Relaxed surfaces of Al7Te8Sb2 (P1)

Miller indices refer to the conventional cell with roughly a = 10.3 Å, b = 10.3 Å, c = 10.3 Å, alpha = 89.9°, beta = 89.9°, gamma = 89.9°. A slab's termination, or an adsorbate's site, needn't be the most stable one. Unless it was free, the lattice is the bulk crystal's, which may come from another functional.

A (01-1) slab (28 Al, 8 Sb and 32 Te atoms), relaxed in r2SCAN+rVV10 with the first 22 atoms held:
68
Lattice="10.3685 0 0 -0.1169 14.5389 0 0 0 28.1979" pbc="T T F"
Sb 5.57 4.762 11.734
Te 8.791 11.905 11.665
Te 1.814 2.25 11.785
Sb 4.394 11.086 12.588
Sb 5.037 13.89 12.883
Al 3.556 3.755 13.14
Al 6.959 10.613 13.096
Te 7.702 8.104 13.595
Te 2.629 6.207 13.727
Te 0.639 14.082 14.471
Te 9.851 3.62 14.854
Te 0.744 10.212 14.989
Te 3.685 2.296 15.398
Al 0.626 5.97 15.441
Te 7.181 11.938 15.393
Al 9.554 8.103 15.548
Al 1.102 1.72 15.8
Al 9.747 12.312 15.849
Te 6.23 5.306 15.997
Te 4.502 8.742 16.096
Al 8.018 3.487 16.76
Al 2.669 10.547 16.807
Te 0.551 6.872 7.202
Te 9.822 10.932 7.54
Te 7.186 4.396 7.707
Te 0.671 3.002 7.765
Te 3.578 9.588 7.991
Al 9.509 5.149 8.51
Al 1.144 8.99 8.542
Te 6.141 12.622 8.685
Al 0.122 13.134 8.725
Te 4.491 1.51 8.759
Al 9.854 1.047 8.987
Al 7.901 10.77 9.402
Al 2.701 3.354 9.499
Te 7.056 8.366 9.551
Sb 3.777 5.764 9.667
Al 6.362 3.13 9.8
Al 4.177 11.19 9.905
Te 2.055 12.842 10.363
Te 8.226 1.497 10.943
Al 3.597 0.417 11.016
Al 6.87 13.665 11.028
Te 9.684 5.246 11.165
Al 1.735 6.421 11.243
Te 0.894 8.972 11.175
Al 8.89 7.774 11.252
Sb 3.701 12.969 17.145
Te 7.083 1.124 17.212
Al 4.178 4.122 17.289
Al 6.381 10.211 17.273
Te 1.984 5.598 17.687
Te 8.394 8.582 17.917
Al 7.039 6.321 18.342
Al 3.617 7.566 18.366
Te 1.021 1.671 18.451
Te 9.744 12.431 18.482
Al 9.048 0.393 18.862
Al 1.732 13.705 18.858
Te 8.834 4.512 19.046
Sb 5.752 12.092 19.034
Te 1.898 9.431 19.17
Al 6.94 2.615 19.614
Sb 4.514 3.684 19.88
Al 3.396 11.497 19.885
Sb 5.204 6.468 20.21
Te 8.095 0.915 21.17
Te 2.237 13.243 21.337

A (01-1) slab (28 Al, 8 Sb and 32 Te atoms), relaxed in r2SCAN+rVV10 with the first 26 atoms held:
68
Lattice="10.3685 0 0 -0.1169 14.5389 0 0 0 28.8095" pbc="T T F"
Al 7.009 6.377 11.755
Al 3.556 7.6 11.757
Te 1.027 1.66 11.859
Te 9.72 12.469 11.907
Al 9.007 0.459 11.991
Al 1.76 13.653 11.996
Te 8.913 4.602 12.409
Te 1.819 9.486 12.529
Sb 5.575 11.999 12.478
Sb 4.516 3.783 13.332
Sb 5.158 6.587 13.627
Al 7.081 3.311 13.84
Al 3.561 10.992 13.884
Te 7.824 0.801 14.339
Te 2.634 13.443 14.471
Te 0.761 6.78 15.215
Te 9.856 10.856 15.598
Te 0.866 2.909 15.732
Te 7.303 4.635 16.137
Te 3.69 9.533 16.142
Al 0.631 13.206 16.185
Al 9.676 0.801 16.292
Al 1.107 8.956 16.544
Al 9.869 5.009 16.593
Te 6.234 12.542 16.741
Te 4.624 1.44 16.84
Te 2.809 5.081 7.181
Te 0.676 14.061 7.974
Te 9.694 3.647 8.293
Te 0.746 10.274 8.436
Te 3.391 2.737 8.549
Te 7.188 11.712 8.464
Al 0.857 5.762 8.819
Al 0.932 1.751 9.208
Al 9.551 12.344 9.244
Al 10.08 8.054 9.349
Te 6.193 5.34 9.43
Te 4.489 8.731 9.512
Al 7.923 3.483 10.226
Al 2.708 10.572 10.234
Te 7.133 1.048 10.322
Sb 3.782 12.983 10.412
Al 6.414 10.344 10.526
Al 4.184 4.155 10.727
Te 1.957 5.568 11.219
Te 8.396 8.604 11.318
Al 8.099 10.841 17.524
Al 2.757 3.175 17.573
Sb 3.772 5.631 17.6
Te 7.142 8.458 17.939
Al 6.461 2.949 18.041
Al 4.19 11.356 18.037
Te 1.999 12.839 18.428
Te 8.492 1.313 18.653
Al 3.728 0.292 19.122
Al 7.034 13.595 19.082
Te 9.777 5.126 19.232
Te 1.087 8.818 19.228
Al 1.846 6.254 19.418
Al 9.051 7.653 19.603
Sb 5.722 4.927 19.655
Te 8.865 11.821 19.827
Te 2.009 2.157 19.944
Al 6.974 9.899 20.344
Al 3.296 4.485 20.495
Sb 4.539 10.937 20.628
Sb 5.206 13.723 20.957
Te 8.104 8.191 21.912

A (1-10) slab (28 Al, 8 Sb and 32 Te atoms), relaxed in r2SCAN+rVV10 with the first 25 atoms held:
68
Lattice="10.3008 0 0 0.0921 14.7345 0 0 0 27.7599" pbc="T T F"
Te 9.713 5.325 11.104
Te 1.869 2.358 11.633
Te 8.87 11.965 11.555
Te 6.185 3.452 12.36
Sb 4.469 11.366 12.472
Sb 5.278 14.153 12.721
Al 3.71 3.638 13.04
Al 6.991 10.783 13.019
Te 3.049 6.208 13.339
Te 7.664 8.221 13.31
Sb 9.628 0.208 14.421
Te 9.969 3.998 14.691
Te 0.796 10.601 14.731
Al 0.98 6.279 15.038
Al 9.707 8.319 15.053
Te 3.59 2.286 15.347
Te 7.124 12.003 15.406
Al 0.969 1.875 15.693
Al 9.69 12.63 15.729
Te 6.195 5.377 15.817
Te 4.543 8.931 15.906
Sb 7.448 1.008 16.145
Te 3.482 13.191 16.432
Al 8.069 3.577 16.468
Al 2.707 10.745 16.563
Sb 9.709 7.601 7.187
Te 10.031 11.317 7.343
Te 0.754 3.328 7.473
Te 7.059 4.474 7.824
Te 3.658 9.662 7.954
Al 0.599 13.542 8.233
Al 9.91 1.179 8.324
Al 1.166 9.183 8.442
Al 9.426 5.295 8.461
Te 6.224 12.73 8.527
Te 4.482 1.581 8.634
Sb 7.479 8.363 8.851
Te 3.489 5.85 9.205
Al 8.099 10.931 9.171
Al 2.699 3.424 9.324
Al 6.421 3.011 9.815
Al 4.231 11.386 9.789
Te 2.146 13.128 10.226
Te 8.424 1.285 10.42
Al 7.068 13.781 10.82
Al 3.594 0.447 10.875
Al 1.794 6.509 11.022
Al 8.944 7.892 10.999
Te 1.05 9.064 11.109
Al 4.137 4.26 17.132
Al 6.606 10.107 17.135
Te 2.036 5.912 17.439
Te 8.668 8.503 17.51
Al 7.081 6.438 18.091
Al 3.657 7.88 18.206
Al 8.84 0.5 18.342
Te 0.948 1.802 18.332
Te 9.845 12.711 18.378
Al 1.846 14.035 18.425
Te 8.803 4.564 18.867
Te 2.164 9.947 18.993
Al 4.028 12.006 19.049
Te 6.313 10.998 19.502
Al 6.826 3.05 19.742
Sb 4.417 4.057 19.789
Sb 5.305 6.808 19.997
Te 7.491 0.769 20.543
Te 3.13 13.78 20.617
